Relaxed structures: Fm-3m KCl(110) on P21/c As2Se3(010)

2 cells of KCl(110) on 1 of As2Se3(010), with [1-10] along [100]; the film is strained by −2.1% and −3.1% in the plane and +2.0% along its normal. The learned potential PET-MAD placed the film on the substrate, for up to three pairs of terminations. DFT then relaxed up to 6 Å on each side of the interface, with the rest of the substrate held and the rest of the film rigid, and the same atoms of each slab alone.

The interface (20 As, 18 Cl, 18 K and 30 Se atoms), relaxed in r2SCAN+rVV10:
86
Lattice="4.3063 0 0 -0.1093 12.1222 0 0 0 57.6" pbc="T T F"
Se 2.314 10.37 7.049
Se 2.379 4.961 7.205
As 3.853 12.05 7.899
As 3.94 3.297 8.041
Se 0.331 7.639 8.098
Se 2.532 1.573 9.038
As 1.745 9.346 9.132
As 1.745 6.024 9.251
Se 0.171 11.004 9.957
Se 0.216 4.325 10.133
Se 4.123 7.921 12.033
Se 4.177 1.185 12.318
As 2.615 6.195 12.881
As 2.608 2.859 13.099
Se 1.805 10.65 13.146
Se 4.013 4.589 14.106
As 0.4 8.92 14.152
As 0.517 0.134 14.371
Se 1.97 7.246 14.933
Se 2.025 1.86 15.218
Se 2.172 10.262 17.024
Se 2.227 4.877 17.309
As 3.68 11.988 17.872
As 3.797 3.203 18.09
Se 0.184 7.533 18.137
Se 2.391 1.472 19.097
As 1.589 9.264 19.143
As 1.582 5.927 19.362
Se 0.02 10.938 19.924
Se 0.074 4.201 20.209
Se 4.123 7.921 22.015
Se 4.177 1.185 22.3
As 2.615 6.195 22.863
As 2.608 2.859 23.081
Se 1.805 10.65 23.128
Se 4.013 4.589 24.088
As 0.4 8.92 24.134
As 0.517 0.134 24.353
Se 1.97 7.246 24.915
Se 2.025 1.86 25.2
Se 2.316 10.36 27.083
Se 2.353 4.912 27.253
As 3.834 12.063 27.943
As 3.907 3.262 28.098
Se 0.32 7.638 28.143
Se 2.536 1.532 29.142
As 1.765 9.311 29.199
As 1.691 5.97 29.286
Se 0.164 10.977 29.995
Se 0.205 4.279 30.183
Cl 2.104 8.91 32.447
K 2.308 12.027 32.584
K 2.448 5.879 32.702
Cl 2.421 2.888 32.768
K 0.051 8.935 34.734
Cl 0.257 5.917 34.84
Cl 0.149 11.94 34.782
K 0.257 2.859 34.886
Cl 2.273 8.921 37.034
Cl 2.393 2.859 37.122
K 2.374 5.894 37.103
K 2.297 11.947 37.071
K 0.226 2.859 39.327
Cl 0.199 5.889 39.327
K 0.171 8.92 39.327
Cl 0.144 11.95 39.327
Cl 2.379 2.859 41.579
K 2.352 5.889 41.579
Cl 2.324 8.92 41.579
K 2.297 11.95 41.579
K 0.226 2.859 43.83
Cl 0.199 5.889 43.83
K 0.171 8.92 43.83
Cl 0.144 11.95 43.83
Cl 2.379 2.859 46.081
K 2.352 5.889 46.081
Cl 2.324 8.92 46.081
K 2.297 11.95 46.081
Cl 0.196 5.894 48.349
Cl 0.141 11.955 48.349
K 0.232 2.861 48.358
K 0.177 8.922 48.358
K 2.347 5.888 50.496
K 2.292 11.949 50.496
Cl 2.388 2.858 50.55
Cl 2.334 8.919 50.55

The strained slab of Fm-3m KCl(110) alone (18 Cl and 18 K atoms), relaxed in r2SCAN+rVV10:
36
Lattice="4.3063 0 0 -0.1093 12.1222 0 0 0 32" pbc="T T F"
Cl 2.386 2.851 7.032
Cl 2.331 8.912 7.032
K 2.35 5.882 7.094
K 2.296 11.943 7.094
K 0.23 2.854 9.221
Cl 0.198 5.885 9.245
K 0.175 8.915 9.221
Cl 0.143 11.946 9.245
Cl 2.381 2.854 11.498
K 2.352 5.884 11.511
Cl 2.327 8.915 11.498
K 2.298 11.945 11.511
K 0.227 2.855 13.745
Cl 0.2 5.886 13.745
K 0.172 8.916 13.745
Cl 0.145 11.947 13.745
Cl 2.38 2.855 15.996
K 2.353 5.886 15.996
Cl 2.325 8.916 15.996
K 2.298 11.947 15.996
K 0.227 2.855 18.247
Cl 0.2 5.886 18.247
K 0.172 8.916 18.247
Cl 0.145 11.947 18.247
Cl 2.38 2.855 20.498
K 2.353 5.886 20.498
Cl 2.325 8.916 20.498
K 2.298 11.947 20.498
K 0.233 2.858 22.776
Cl 0.197 5.89 22.767
K 0.178 8.919 22.776
Cl 0.142 11.951 22.767
K 2.348 5.885 24.913
K 2.293 11.946 24.913
Cl 2.389 2.855 24.968
Cl 2.335 8.916 24.968
